Orthorhombic Cr4AlGa from first principles

This crystal was derived from V2Ga (I4/mmm; itself a constructed crystal) by replacing 50% of the Ga by Al in an ordered pattern, then replacing V by Cr.

The geometry is from r2SCAN (VASP, 500 eV cutoff) under symmetry constraints. Values from PBEsol (VASP), the machine-learned potential PET-OMat-S and LDA (GPAW) follow a separate relaxation.

Computing times, on virtual CPUs of a shared AMD EPYC server
Method | k-points | One run
r2SCAN (VASP) | 10×10×9 | not given
PBEsol (VASP) | 10×10×9 | not given
LDA (GPAW) | 10×10×9 | 2.6 min on 4 CPUs
PET-OMat-S | n/a | under 1 s on 1 CPU
One run is the wall time to compute the 6-atom cell from scratch, at fixed geometry with those k-points, plus any analysis of its bands, orbitals and charges, which differs between methods.

The properties listed below are for a state with no moment on Cr. Optical values are for the mean permittivity over polarisations, from direct transitions, broadened by 0.1 eV or more, and lack excitons, local fields and phonons. They have a k-mesh of their own (16×16×14), which can leave them a few per cent off. Free electrons have Gaussian fillings of 0.2 eV here, and an assumed damping of 0.1 eV. In tests on known metals, the reflectance of orange or red light was typically 5 points off, but up to 30 in coloured ones such as copper and gold. In tests on known crystals, the index and extinction at 193 nm were typically 0.1 off, and at times 0.6. The density of states is a broadened average over interpolated bands, and can be 20% or more from the value at the Fermi level itself. A review of the runs doubts the formation energy from r2SCAN (VASP), as the reference from which the result counts may be unsound. A review of the runs doubts the formation energy from r2SCAN (VASP), as a missing or small moment may come from starting with too little spin, or none.

data_Cr4AlGa
_symmetry_space_group_name_H-M 'Cmmm'
_symmetry_Int_Tables_number 65
_cell_length_a 4.139
_cell_length_b 8.57
_cell_length_c 4.14
_cell_angle_alpha 90
_cell_angle_beta 90
_cell_angle_gamma 90
loop_
_atom_site_label
_atom_site_fract_x
_atom_site_fract_y
_atom_site_fract_z
Cr1 0 0.1846 0.5
Cr2 0 0.3151 0
Ga1 0 0 0
Al1 0 0.5 0.5

Property | r2SCAN | PBEsol | PET-OMat-S | LDA
Formation energy (eV/atom) | 0.075 | −0.092 | −0.077 | −0.097
Volume per atom (Å³) | 12.24 | 12.13 | 12.58 | 11.83
Reflectance at 589 nm (%) | 56.1 | 57.2 | n/a | n/a
Refractive index at 589 nm | 4.67 | 4.65 | n/a | n/a
Extinction coefficient at 193 nm | 1.96 | 2.38 | n/a | n/a
Bulk modulus (GPa) | n/a | n/a | 133 | n/a
Density of states at E_F (states/eV per atom) | 0.76 | 0.85 | n/a | 0.83

It has no band gap in r2SCAN, and the states at the Fermi level are mainly Cr d.

At 0 K, PET-OMat-S finds no imaginary vibration in a supercell of 48 atoms. In r2SCAN it is unstable against its elements.